Relaxed structures from a DFT study of a single Rh adatom on two layers of pseudomorphic Co on Rh(111)

They can include metastable forms and reference structures, such as a clean host or a free molecule. Learned potentials proposed many of the starting structures, and made any amorphous part.

A clean slab (Co32Rh48, net moment 55.2 μB), relaxed in r2SCAN+rVV10 with the first 32 atoms held:
80
Lattice="10.7147 0 0 5.3573 9.2792 0 0 0 24.2" pbc="T T F"
Rh 1.339 0.773 2
Rh 4.018 0.773 2
Rh 6.697 0.773 2
Rh 9.375 0.773 2
Rh 2.679 3.093 2
Rh 5.357 3.093 2
Rh 8.036 3.093 2
Rh 10.715 3.093 2
Rh 4.018 5.413 2
Rh 6.697 5.413 2
Rh 9.375 5.413 2
Rh 12.054 5.413 2
Rh 5.357 7.733 2
Rh 8.036 7.733 2
Rh 10.715 7.733 2
Rh 13.393 7.733 2
Rh 2.679 1.546 4.187
Rh 5.357 1.547 4.187
Rh 8.036 1.547 4.187
Rh 10.715 1.547 4.187
Rh 4.018 3.866 4.187
Rh 6.697 3.866 4.187
Rh 9.375 3.866 4.187
Rh 12.054 3.866 4.187
Rh 5.357 6.186 4.187
Rh 8.036 6.186 4.187
Rh 10.715 6.186 4.187
Rh 13.393 6.186 4.187
Rh 6.697 8.506 4.187
Rh 9.375 8.506 4.187
Rh 12.054 8.506 4.187
Rh 14.733 8.506 4.187
Rh 8.033 0.007 6.387
Rh 10.714 0.003 6.381
Rh 1.344 2.313 6.387
Rh 4.02 2.318 6.381
Rh 6.693 2.327 6.387
Rh 9.375 2.323 6.381
Rh 2.681 4.637 6.381
Rh 5.354 4.647 6.387
Rh 8.035 4.643 6.381
Rh 10.719 4.633 6.387
Rh 6.696 6.963 6.381
Rh 9.38 6.953 6.387
Rh 12.056 6.957 6.381
Rh 14.729 6.967 6.387
Rh 8.041 9.273 6.387
Rh 10.717 9.277 6.381
Co 4.034 0.759 8.447
Co 9.371 0.794 8.447
Co 2.695 3.078 8.447
Co 8.031 3.114 8.447
Co 6.692 5.434 8.447
Co 12.07 5.398 8.447
Co 10.731 7.718 8.447
Co 5.353 7.754 8.447
Co 1.392 0.669 8.46
Co 6.632 0.871 8.46
Co 10.767 2.989 8.46
Co 5.293 3.191 8.46
Co 9.428 5.308 8.46
Co 3.954 5.51 8.46
Co 8.088 7.628 8.46
Co 13.329 7.83 8.46
Co 8.047 1.443 10.252
Co 10.732 1.463 10.25
Co 2.595 1.608 10.252
Co 5.293 1.603 10.25
Co 6.708 3.763 10.252
Co 9.392 3.783 10.25
Co 3.954 3.923 10.25
Co 11.97 3.928 10.252
Co 5.369 6.083 10.252
Co 8.053 6.102 10.25
Co 10.631 6.248 10.252
Co 13.329 6.242 10.25
Co 6.713 8.422 10.25
Co 14.744 8.402 10.252
Co 9.291 8.567 10.252
Co 11.99 8.562 10.25

A clean slab (Co32Rh48, net moment 55.7 μB), relaxed in PBEsol with the first 32 atoms held:
80
Lattice="10.692 0 0 5.346 9.2596 0 0 0 24.1489" pbc="T T F"
Rh 1.336 0.771 1.996
Rh 4.009 0.771 1.996
Rh 6.682 0.771 1.996
Rh 9.355 0.771 1.996
Rh 2.673 3.086 1.996
Rh 5.346 3.086 1.996
Rh 8.019 3.086 1.996
Rh 10.692 3.086 1.996
Rh 4.009 5.401 1.996
Rh 6.682 5.401 1.996
Rh 9.355 5.401 1.996
Rh 12.028 5.401 1.996
Rh 5.346 7.716 1.996
Rh 8.019 7.716 1.996
Rh 10.692 7.716 1.996
Rh 13.365 7.716 1.996
Rh 2.673 1.543 4.178
Rh 5.346 1.543 4.178
Rh 8.019 1.543 4.178
Rh 10.692 1.543 4.178
Rh 4.009 3.858 4.178
Rh 6.682 3.858 4.178
Rh 9.355 3.858 4.178
Rh 12.028 3.858 4.178
Rh 5.346 6.173 4.178
Rh 8.019 6.173 4.178
Rh 10.692 6.173 4.178
Rh 13.365 6.173 4.178
Rh 6.682 8.488 4.178
Rh 9.355 8.488 4.178
Rh 12.028 8.488 4.178
Rh 14.701 8.488 4.178
Rh 0 0 6.348
Rh 2.673 0 6.348
Rh 5.346 0 6.348
Rh 8.019 0 6.348
Rh 1.336 2.315 6.348
Rh 4.009 2.315 6.348
Rh 6.682 2.315 6.348
Rh 9.355 2.315 6.348
Rh 2.673 4.63 6.348
Rh 5.346 4.63 6.348
Rh 8.019 4.63 6.348
Rh 10.692 4.63 6.348
Rh 4.009 6.944 6.348
Rh 6.682 6.944 6.348
Rh 9.355 6.944 6.348
Rh 12.028 6.944 6.348
Co 1.336 0.771 8.427
Co 4.009 0.771 8.427
Co 6.682 0.771 8.427
Co 9.355 0.771 8.427
Co 2.673 3.086 8.427
Co 5.346 3.086 8.427
Co 8.019 3.086 8.427
Co 10.692 3.086 8.427
Co 4.009 5.401 8.427
Co 6.682 5.401 8.427
Co 9.355 5.401 8.427
Co 12.028 5.401 8.427
Co 5.346 7.716 8.427
Co 8.019 7.716 8.427
Co 10.692 7.716 8.427
Co 13.365 7.716 8.427
Co 2.673 1.543 10.224
Co 5.346 1.543 10.224
Co 8.019 1.543 10.224
Co 10.692 1.543 10.224
Co 4.009 3.858 10.224
Co 6.682 3.858 10.224
Co 9.355 3.858 10.224
Co 12.028 3.858 10.224
Co 5.346 6.173 10.224
Co 8.019 6.173 10.224
Co 10.692 6.173 10.224
Co 13.365 6.173 10.224
Co 6.682 8.488 10.224
Co 9.355 8.488 10.224
Co 12.028 8.488 10.224
Co 14.701 8.488 10.224

A clean slab (Co32Rh48, net moment 56 μB), relaxed in RPBE with the first 32 atoms held:
80
Lattice="10.9002 0 0 5.4501 9.4399 0 0 0 24.6191" pbc="T T F"
Rh 1.362 0.786 2.035
Rh 4.087 0.786 2.035
Rh 6.812 0.786 2.035
Rh 9.537 0.786 2.035
Rh 2.724 3.146 2.035
Rh 5.45 3.146 2.035
Rh 8.175 3.146 2.035
Rh 10.9 3.146 2.035
Rh 4.087 5.506 2.035
Rh 6.812 5.506 2.035
Rh 9.537 5.506 2.035
Rh 12.262 5.506 2.035
Rh 5.45 7.866 2.035
Rh 8.175 7.866 2.035
Rh 10.9 7.866 2.035
Rh 13.625 7.866 2.035
Rh 2.725 1.573 4.26
Rh 5.45 1.573 4.26
Rh 8.175 1.573 4.26
Rh 10.9 1.573 4.26
Rh 4.087 3.933 4.26
Rh 6.812 3.933 4.26
Rh 9.537 3.933 4.26
Rh 12.262 3.933 4.26
Rh 5.45 6.293 4.26
Rh 8.175 6.293 4.26
Rh 10.9 6.293 4.26
Rh 13.625 6.293 4.26
Rh 6.812 8.653 4.26
Rh 9.537 8.653 4.26
Rh 12.262 8.653 4.26
Rh 14.987 8.653 4.26
Rh -0.001 0 6.475
Rh 2.725 0 6.475
Rh 5.45 0 6.475
Rh 8.175 0 6.475
Rh 1.362 2.36 6.475
Rh 4.087 2.36 6.475
Rh 6.812 2.36 6.475
Rh 9.537 2.36 6.475
Rh 2.724 4.72 6.475
Rh 5.45 4.72 6.475
Rh 8.175 4.72 6.475
Rh 10.9 4.72 6.475
Rh 4.087 7.08 6.475
Rh 6.812 7.08 6.475
Rh 9.537 7.08 6.475
Rh 12.262 7.08 6.475
Co 1.362 0.786 8.606
Co 4.087 0.786 8.606
Co 6.812 0.786 8.606
Co 9.537 0.786 8.606
Co 2.724 3.146 8.606
Co 5.45 3.146 8.606
Co 8.175 3.146 8.606
Co 10.9 3.146 8.606
Co 4.087 5.506 8.606
Co 6.812 5.506 8.606
Co 9.537 5.506 8.606
Co 12.262 5.506 8.606
Co 5.45 7.866 8.606
Co 8.175 7.866 8.606
Co 10.9 7.866 8.606
Co 13.625 7.866 8.606
Co 2.725 1.573 10.451
Co 5.45 1.573 10.451
Co 8.175 1.573 10.451
Co 10.9 1.573 10.451
Co 4.087 3.933 10.451
Co 6.812 3.933 10.451
Co 9.537 3.933 10.451
Co 12.262 3.933 10.451
Co 5.45 6.293 10.451
Co 8.175 6.293 10.451
Co 10.9 6.293 10.451
Co 13.625 6.293 10.451
Co 6.812 8.653 10.451
Co 9.537 8.653 10.451
Co 12.262 8.653 10.451
Co 14.987 8.653 10.451
